Relaxed structures from a DFT study of an ordered monolayer of the phosphonic acid C6H2F5O3P (R-PO(OH)2 → RPO3H* + H*, R = pentafluorophenyl, H* on a surface anion) on bare Cu2O(111)

They can include metastable forms, forms that only their symmetry keeps from distorting, and reference structures, such as a clean host or a free molecule. Many lattices were held, and may come from another functional. Learned potentials proposed many of the starting structures, and made any amorphous part.

A slab (12 C, 32 Cu, 10 F, 4 H, 22 O and 2 P atoms), relaxed in rev-vdW-DF2 with the first 24 atoms held:
82
Lattice="0 10.3618 0 -5.9824 0 0 0 0 36" pbc="T T F"
O -2.482 1.739 1
O -5.474 6.92 1
Cu -1.04 2.603 1.627
Cu -4.031 7.784 1.627
Cu -2.604 0.077 1.687
Cu -3.858 2.662 1.716
Cu -5.595 5.258 1.687
Cu -0.867 7.843 1.716
O -5.477 3.472 2.111
O -2.486 8.653 2.111
Cu -2.011 4.684 2.224
Cu -5.002 9.865 2.224
O -0.15 0.395 3.472
O -3.141 5.576 3.472
Cu -5.933 3.676 3.914
Cu -2.941 8.857 3.914
Cu -4.649 1.229 4.211
Cu -1.657 1.218 4.158
Cu -4.649 6.399 4.158
Cu -1.658 6.41 4.211
Cu -3.211 3.872 4.253
Cu -0.219 9.053 4.253
O -3.14 2.11 4.836
O -0.149 7.291 4.836
O -0.237 3.828 5.784
O -3.221 9.009 5.785
Cu -1.713 4.701 6.541
Cu -1.74 9.872 6.548
Cu -0.22 2.119 6.558
Cu -4.731 4.676 6.555
Cu -3.227 7.3 6.558
Cu -4.705 9.864 6.552
Cu -3.16 2.098 6.67
Cu -0.231 7.277 6.668
O -3.224 5.556 7.249
O -0.231 0.375 7.251
O -3.214 2.104 8.507
O -0.266 7.287 8.507
Cu -4.793 2.993 8.877
Cu -4.67 8.174 8.889
Cu -3.229 0.334 9.008
Cu -0.251 5.516 9.005
Cu -0.211 0.41 9.112
Cu -1.722 2.973 9.122
Cu -3.26 5.596 9.11
Cu -1.757 8.157 9.12
O -0.228 3.828 9.798
O -3.251 9.008 9.804
H -5.864 3.857 10.779
H -3.592 9.036 10.786
O -0.288 0.52 10.959
O -3.201 5.716 10.955
O -4.878 3.977 11.931
O -4.588 9.152 11.939
P -5.245 0.157 12.037
P -4.224 5.345 12.034
O -4.086 1.244 12.088
H -4.362 2.208 12.081
O -5.384 6.429 12.093
H -5.109 7.393 12.085
F -1.748 3.874 12.675
F -1.738 9.048 12.701
C -0.194 0.27 13.587
C -3.29 5.447 13.582
C -2.099 4.717 13.675
C -1.388 9.907 13.688
C -5.828 1.072 14.678
F -4.661 1.758 14.701
C -3.635 6.238 14.683
F -4.797 6.931 14.711
F -0.095 4.125 14.818
C -1.255 4.811 14.775
F -3.395 9.338 14.839
C -2.236 10.025 14.782
C -1.881 0.505 15.836
C -0.674 1.2 15.793
C -1.612 5.631 15.844
C -2.813 6.338 15.805
F -0.319 1.987 16.827
F -2.696 0.634 16.895
F -0.805 5.726 16.913
F -3.169 7.11 16.851

A slab (12 C, 32 Cu, 10 F, 4 H, 22 O and 2 P atoms), relaxed in rev-vdW-DF2 with the first 24 atoms held:
82
Lattice="0 10.3618 0 -5.9824 0 0 0 0 36" pbc="T T F"
O -2.482 1.739 1
O -5.474 6.92 1
Cu -1.04 2.603 1.627
Cu -4.031 7.784 1.627
Cu -2.604 0.077 1.687
Cu -3.858 2.662 1.716
Cu -5.595 5.258 1.687
Cu -0.867 7.843 1.716
O -5.477 3.472 2.111
O -2.486 8.653 2.111
Cu -2.011 4.684 2.224
Cu -5.002 9.865 2.224
O -0.15 0.395 3.472
O -3.141 5.576 3.472
Cu -5.933 3.676 3.914
Cu -2.941 8.857 3.914
Cu -4.649 1.229 4.211
Cu -1.657 1.218 4.158
Cu -4.649 6.399 4.158
Cu -1.658 6.41 4.211
Cu -3.211 3.872 4.253
Cu -0.219 9.053 4.253
O -3.14 2.11 4.836
O -0.149 7.291 4.836
O -0.228 3.842 5.788
O -3.229 9.002 5.783
Cu -0.22 2.132 6.546
Cu -4.705 9.876 6.53
Cu -1.746 9.867 6.538
Cu -4.723 4.68 6.562
Cu -1.712 4.69 6.56
Cu -3.226 7.295 6.569
Cu -3.162 2.109 6.677
Cu -0.215 7.24 6.66
O -0.233 0.385 7.215
O -3.221 5.548 7.269
O -3.158 2.139 8.524
O -0.293 7.248 8.487
Cu -1.826 8.173 8.91
Cu -4.766 8.191 8.957
Cu -3.209 0.386 9.088
Cu -0.211 0.483 9.067
Cu -4.665 3.009 9.114
Cu -1.63 3 9.088
Cu -0.226 5.519 9.088
Cu -3.218 5.585 9.129
O -3.281 9.012 9.733
O -0.16 3.839 9.921
H -3.251 8.678 10.723
O -0.141 0.699 10.902
H -0.202 3.86 10.903
O -3.128 5.516 10.974
O 0 8.553 11.504
O -3.061 7.912 11.966
P -0.322 9.961 11.955
P -3.473 6.455 12.127
F -4.02 1.802 12.231
H -5.481 7.268 12.178
F -1.358 4.092 12.391
O -5.013 6.383 12.461
H -2.272 9.169 12.507
O -1.789 10.059 12.542
C -4.289 1.084 13.347
C -5.278 0.096 13.37
C -1.536 4.869 13.492
C -2.546 5.834 13.559
F -2.552 2.312 14.414
F -5.656 3.718 14.416
C -3.525 1.378 14.473
C -0.654 4.638 14.542
C -5.469 9.793 14.589
F -0.407 8.797 14.678
C -2.651 6.524 14.775
F -3.597 7.484 14.917
C -3.75 0.705 15.669
C -0.775 5.363 15.723
C -4.739 10.086 15.734
C -1.795 6.307 15.849
F -5.897 5.15 16.733
F -3.007 0.992 16.753
F -4.957 9.418 16.882
F -1.922 7.015 16.985

A slab (12 C, 32 Cu, 10 F, 4 H, 22 O and 2 P atoms), relaxed in rev-vdW-DF2 with the first 24 atoms held:
82
Lattice="0 10.3618 0 -5.9824 0 0 0 0 36" pbc="T T F"
O -2.482 1.739 1
O -5.474 6.92 1
Cu -1.04 2.603 1.627
Cu -4.031 7.784 1.627
Cu -2.604 0.077 1.687
Cu -3.858 2.662 1.716
Cu -5.595 5.258 1.687
Cu -0.867 7.843 1.716
O -5.477 3.472 2.111
O -2.486 8.653 2.111
Cu -2.011 4.684 2.224
Cu -5.002 9.865 2.224
O -0.15 0.395 3.472
O -3.141 5.576 3.472
Cu -5.933 3.676 3.914
Cu -2.941 8.857 3.914
Cu -4.649 1.229 4.211
Cu -1.657 1.218 4.158
Cu -4.649 6.399 4.158
Cu -1.658 6.41 4.211
Cu -3.211 3.872 4.253
Cu -0.219 9.053 4.253
O -3.14 2.11 4.836
O -0.149 7.291 4.836
O -0.247 3.845 5.785
O -3.228 8.992 5.784
Cu -0.245 2.132 6.547
Cu -4.731 4.691 6.547
Cu -4.702 9.881 6.535
Cu -1.735 9.867 6.523
Cu -1.732 4.688 6.562
Cu -3.219 7.289 6.595
Cu -3.256 2.159 6.659
Cu -0.138 7.218 6.671
O -0.234 0.389 7.235
O -3.228 5.542 7.303
O -3.427 2.217 8.486
O -0.129 7.184 8.511
Cu -3.287 0.421 8.844
Cu -1.658 8.18 8.766
Cu -0.274 0.479 9.099
Cu -4.994 2.99 9.072
Cu -3.487 5.305 9.139
Cu -0.324 5.474 9.145
Cu -4.598 8.088 9.087
Cu -1.921 2.995 9.184
O -3.086 9.094 9.57
O -0.45 3.8 9.995
H -2.747 9.125 10.536
O -0.327 0.699 10.946
H -0.336 3.823 10.97
O -3.838 5.018 10.976
O -4.491 7.464 11.458
O -1.672 9.005 11.683
F -3.142 1.238 11.752
P -3.666 6.255 11.871
O -2.127 6.548 11.956
H -1.866 7.546 11.964
P -0.665 10.083 12.077
H -4.985 8.639 12.258
F -0.148 4.629 12.727
O -5.372 9.474 12.744
C -2.7 1.278 13.037
C -1.477 0.689 13.379
F -4.717 2.402 13.59
C -4.217 5.82 13.553
C -5.423 5.144 13.769
C -3.527 1.887 13.968
F -2.43 7.029 14.61
C -1.105 0.766 14.726
C -3.578 6.314 14.699
C -5.966 4.96 15.034
F -5.924 0.238 15.168
F -1.153 4.299 15.188
C -3.128 1.946 15.301
C -1.909 1.391 15.68
C -4.089 6.126 15.982
F -3.913 2.55 16.213
C -5.294 5.447 16.151
F -1.507 1.472 16.962
F -3.434 6.61 17.054
F -5.801 5.257 17.378

A slab (32 Cu and 16 O atoms), relaxed in rev-vdW-DF2 with the first 24 atoms held:
48
Lattice="0 10.3618 0 -5.9824 0 0 0 0 36" pbc="T T F"
O -2.482 1.739 1
O -5.474 6.92 1
Cu -1.04 2.603 1.627
Cu -4.031 7.784 1.627
Cu -2.604 0.077 1.687
Cu -3.858 2.662 1.716
Cu -5.595 5.258 1.687
Cu -0.867 7.843 1.716
O -5.477 3.472 2.111
O -2.486 8.653 2.111
Cu -2.011 4.684 2.224
Cu -5.002 9.865 2.224
O -0.15 0.395 3.472
O -3.141 5.576 3.472
Cu -5.933 3.676 3.914
Cu -2.941 8.857 3.914
Cu -4.649 1.229 4.211
Cu -1.657 1.218 4.158
Cu -4.649 6.399 4.158
Cu -1.658 6.41 4.211
Cu -3.211 3.872 4.253
Cu -0.219 9.053 4.253
O -3.14 2.11 4.836
O -0.149 7.291 4.836
O -3.325 9.032 5.748
O -0.158 3.845 5.773
Cu -0.262 2.084 6.392
Cu -3.192 7.276 6.38
Cu -4.626 4.692 6.466
Cu -1.612 4.74 6.511
Cu -4.828 9.882 6.46
Cu -1.865 9.916 6.5
Cu -3.079 2.247 6.695
Cu -0.358 7.413 6.689
O -0.344 0.37 7.179
O -3.133 5.563 7.173
O -0.619 7.603 8.542
O -2.958 2.431 8.558
Cu -3.835 6.454 8.709
Cu -5.751 1.274 8.762
Cu -3.333 0.67 9.033
Cu -1.358 3.252 9.045
Cu -0.246 5.848 9.038
Cu -2.225 8.426 9.014
Cu -4.497 3.347 9.088
Cu -5.068 8.521 9.083
O -3.606 9.379 9.738
O -5.956 4.202 9.759

A slab (12 C, 48 Cu, 10 F, 4 H, 30 O and 2 P atoms), relaxed in rev-vdW-DF2 with the first 36 atoms held:
106
Lattice="8.9736 5.1809 0 0 10.3618 0 0 0 36" pbc="T T F"
O 0.509 6.92 1
O 6.491 6.92 1
O 3.5 12.101 1
Cu 1.951 7.784 1.627
Cu 7.934 7.784 1.627
Cu 4.942 12.965 1.627
Cu 2.124 2.662 1.716
Cu 0.387 5.258 1.687
Cu 6.369 5.258 1.687
Cu 5.116 7.843 1.716
Cu 3.378 10.439 1.687
Cu 8.107 13.024 1.716
O 0.505 3.472 2.111
O 3.496 8.653 2.111
O 6.487 13.834 2.111
Cu 3.972 4.684 2.224
Cu 0.98 9.865 2.224
Cu 6.963 9.865 2.224
O 2.842 5.576 3.472
O 8.824 5.576 3.472
O 5.833 10.757 3.472
Cu 0.05 3.676 3.914
Cu 6.032 3.676 3.914
Cu 3.041 8.857 3.914
Cu 1.334 1.229 4.211
Cu 1.334 6.399 4.158
Cu 4.325 6.41 4.211
Cu 7.316 6.399 4.158
Cu 4.325 11.579 4.158
Cu 7.316 11.591 4.211
Cu 2.772 3.872 4.253
Cu 5.763 9.053 4.253
Cu 8.754 14.234 4.253
O 2.842 2.11 4.836
O 5.833 7.291 4.836
O 8.824 12.472 4.836
O 5.728 3.835 5.742
O 2.789 9.002 5.769
O 8.706 9.044 5.756
Cu 1.242 4.683 6.517
Cu 7.216 4.665 6.546
Cu 8.729 7.326 6.494
Cu 1.303 9.878 6.494
Cu 7.234 9.907 6.533
Cu 4.271 4.643 6.611
Cu 2.794 7.296 6.565
Cu 4.251 9.88 6.559
Cu 2.817 2.109 6.688
Cu 5.737 7.287 6.7
Cu 8.791 12.474 6.677
Cu 5.749 12.554 6.659
O 8.744 5.572 7.135
O 2.757 5.536 7.228
O 5.742 10.777 7.262
O 2.836 2.157 8.527
O 8.731 12.497 8.503
Cu 5.777 5.258 8.618
O 5.668 7.164 8.562
Cu 7.079 13.574 8.679
Cu 4.49 3.202 8.802
Cu 8.708 10.675 8.818
Cu 1.209 2.962 8.859
Cu 1.347 8.181 8.905
Cu 2.79 10.717 8.945
Cu 8.811 5.477 8.992
Cu 4.151 8.14 9.006
Cu 7.216 8.078 8.963
Cu 2.656 5.51 9.087
Cu 5.861 11.066 9.092
O 8.692 8.976 9.557
O 2.738 9.062 9.69
O 7.138 13.728 10.689
O 4.619 3.176 10.84
O 8.885 5.233 10.891
O 2.467 5.609 10.924
H 8.953 9.292 10.909
O 6.043 11.412 10.912
H 8.224 14.838 11.054
H 0.798 10.092 11.161
P 5.967 12.904 11.272
H 3.434 3.323 11.718
O 0.303 4.482 11.863
P 1.811 4.781 12.022
O 2.569 3.446 12.285
F 0.695 7.517 12.285
F 5.327 4.972 12.924
C 6.125 13.084 13.068
C 1.236 7.071 13.447
F 7.026 10.89 13.424
C 1.827 5.803 13.513
C 5.819 3.951 13.668
C 6.659 12.092 13.904
F 0.56 9.125 14.439
C 1.147 7.912 14.549
C 2.333 5.411 14.756
F 2.91 4.202 14.929
C 6.007 4.191 15.024
C 6.866 12.315 15.265
F 5.688 5.385 15.56
C 1.659 7.491 15.776
C 6.535 13.545 15.829
C 2.256 6.236 15.879
F 7.404 11.348 16.039
F 1.569 8.288 16.852
F 2.747 5.823 17.061
F 6.735 13.762 17.139

A slab (12 C, 48 Cu, 10 F, 4 H, 30 O and 2 P atoms), relaxed in rev-vdW-DF2 with the first 36 atoms held:
106
Lattice="8.9736 5.1809 0 0 10.3618 0 0 0 36" pbc="T T F"
O 0.509 6.92 1
O 6.491 6.92 1
O 3.5 12.101 1
Cu 1.951 7.784 1.627
Cu 7.934 7.784 1.627
Cu 4.942 12.965 1.627
Cu 2.124 2.662 1.716
Cu 0.387 5.258 1.687
Cu 6.369 5.258 1.687
Cu 5.116 7.843 1.716
Cu 3.378 10.439 1.687
Cu 8.107 13.024 1.716
O 0.505 3.472 2.111
O 3.496 8.653 2.111
O 6.487 13.834 2.111
Cu 3.972 4.684 2.224
Cu 0.98 9.865 2.224
Cu 6.963 9.865 2.224
O 2.842 5.576 3.472
O 8.824 5.576 3.472
O 5.833 10.757 3.472
Cu 0.05 3.676 3.914
Cu 6.032 3.676 3.914
Cu 3.041 8.857 3.914
Cu 1.334 1.229 4.211
Cu 1.334 6.399 4.158
Cu 4.325 6.41 4.211
Cu 7.316 6.399 4.158
Cu 4.325 11.579 4.158
Cu 7.316 11.591 4.211
Cu 2.772 3.872 4.253
Cu 5.763 9.053 4.253
Cu 8.754 14.234 4.253
O 2.842 2.11 4.836
O 5.833 7.291 4.836
O 8.824 12.472 4.836
O 5.772 3.848 5.749
O 8.689 8.981 5.761
O 2.752 9.064 5.751
Cu 1.213 4.663 6.479
Cu 2.773 7.339 6.46
Cu 4.243 9.897 6.533
Cu 7.244 9.901 6.516
Cu 4.291 4.661 6.557
Cu 7.23 4.65 6.633
Cu 8.735 7.287 6.57
Cu 1.275 9.881 6.57
Cu 2.815 2.056 6.678
Cu 5.863 7.323 6.703
Cu 8.747 12.47 6.687
Cu 5.741 12.586 6.703
O 2.743 5.568 7.051
O 5.749 10.785 7.211
O 8.739 5.552 7.282
O 2.859 2.061 8.504
O 8.642 12.509 8.521
Cu 5.693 5.309 8.626
O 5.903 7.246 8.567
Cu 6.934 13.519 8.824
Cu 1.266 2.934 8.851
Cu 4.399 3.26 8.858
Cu 2.903 5.692 8.887
Cu 1.291 8.144 8.894
Cu 4.308 8.131 8.914
Cu 2.821 10.625 8.897
Cu 8.788 10.707 8.952
Cu 5.947 10.927 9.039
Cu 8.414 5.516 9.11
Cu 7.434 8.184 9.056
O 2.8 8.931 9.522
O 8.916 9.041 9.739
O 2.847 5.793 10.732
O 6.328 10.962 10.842
O 3.752 3.388 10.885
O 7.114 13.408 10.886
O 8.203 5.377 10.996
H 0.788 3.957 11.133
H 7.774 14.83 11.166
H 7.629 6.061 11.397
P 2.898 4.49 11.532
P 6.614 12.202 11.69
O 1.451 4.009 11.92
F 5.343 6.168 11.896
H 4.634 12.983 11.952
F 0.499 8.171 12.312
O 5.362 12.593 12.56
C 7.819 11.733 12.952
C 3.726 4.858 13.1
C 4.897 5.626 13.064
C 0.078 7.192 13.14
F 6.333 10.027 13.707
C 7.49 10.708 13.851
F 6.827 6.561 14.085
C 5.697 5.828 14.181
C 0.918 6.862 14.203
C 3.413 4.259 14.325
F 2.343 3.445 14.444
F 2.092 7.505 14.375
C 8.311 10.365 14.92
C 0.535 5.873 15.104
C 5.341 5.239 15.394
C 4.196 4.447 15.464
F 7.956 9.391 15.778
F 1.326 5.579 16.151
F 6.106 5.419 16.481
F 3.863 3.858 16.625

A slab (48 Cu and 24 O atoms), relaxed in rev-vdW-DF2 with the first 36 atoms held:
72
Lattice="8.9736 5.1809 0 0 10.3618 0 0 0 36" pbc="T T F"
O 0.509 6.92 1
O 6.491 6.92 1
O 3.5 12.101 1
Cu 1.951 7.784 1.627
Cu 7.934 7.784 1.627
Cu 4.942 12.965 1.627
Cu 2.124 2.662 1.716
Cu 0.387 5.258 1.687
Cu 6.369 5.258 1.687
Cu 5.116 7.843 1.716
Cu 3.378 10.439 1.687
Cu 8.107 13.024 1.716
O 0.505 3.472 2.111
O 3.496 8.653 2.111
O 6.487 13.834 2.111
Cu 3.972 4.684 2.224
Cu 0.98 9.865 2.224
Cu 6.963 9.865 2.224
O 2.842 5.576 3.472
O 8.824 5.576 3.472
O 5.833 10.757 3.472
Cu 0.05 3.676 3.914
Cu 6.032 3.676 3.914
Cu 3.041 8.857 3.914
Cu 1.334 1.229 4.211
Cu 1.334 6.399 4.158
Cu 4.325 6.41 4.211
Cu 7.316 6.399 4.158
Cu 4.325 11.579 4.158
Cu 7.316 11.591 4.211
Cu 2.772 3.872 4.253
Cu 5.763 9.053 4.253
Cu 8.754 14.234 4.253
O 2.842 2.11 4.836
O 5.833 7.291 4.836
O 8.824 12.472 4.836
O 8.685 9.062 5.746
O 5.756 3.737 5.755
O 2.81 9.012 5.775
Cu 4.271 4.648 6.437
Cu 1.268 4.679 6.405
Cu 7.229 4.675 6.425
Cu 8.711 7.344 6.448
Cu 1.304 9.906 6.403
Cu 5.694 12.349 6.447
Cu 2.792 7.288 6.485
Cu 7.165 9.835 6.529
Cu 2.955 1.921 6.691
Cu 5.754 7.223 6.703
Cu 4.288 9.793 6.652
Cu 8.942 12.194 6.69
O 8.749 5.591 7.029
O 2.766 5.541 7.103
O 5.745 10.702 7.391
Cu 7.023 11.683 8.469
O 8.963 11.807 8.527
O 3.153 12.096 8.54
O 5.675 7.05 8.556
Cu 5.473 5.141 8.721
Cu 8.847 15.244 8.739
Cu 4.725 2.866 8.815
Cu 2.934 4.608 8.788
Cu 7.37 7.753 8.917
Cu 1.554 2.514 9.04
Cu 0.14 4.849 9.005
Cu 4.06 7.87 8.973
Cu 2.824 10.344 9.037
Cu 1.153 7.835 9.34
O 8.943 8.337 9.639
Cu 6.922 13.864 9.593
O 2.69 8.709 9.812
O 8.692 14.077 10.122
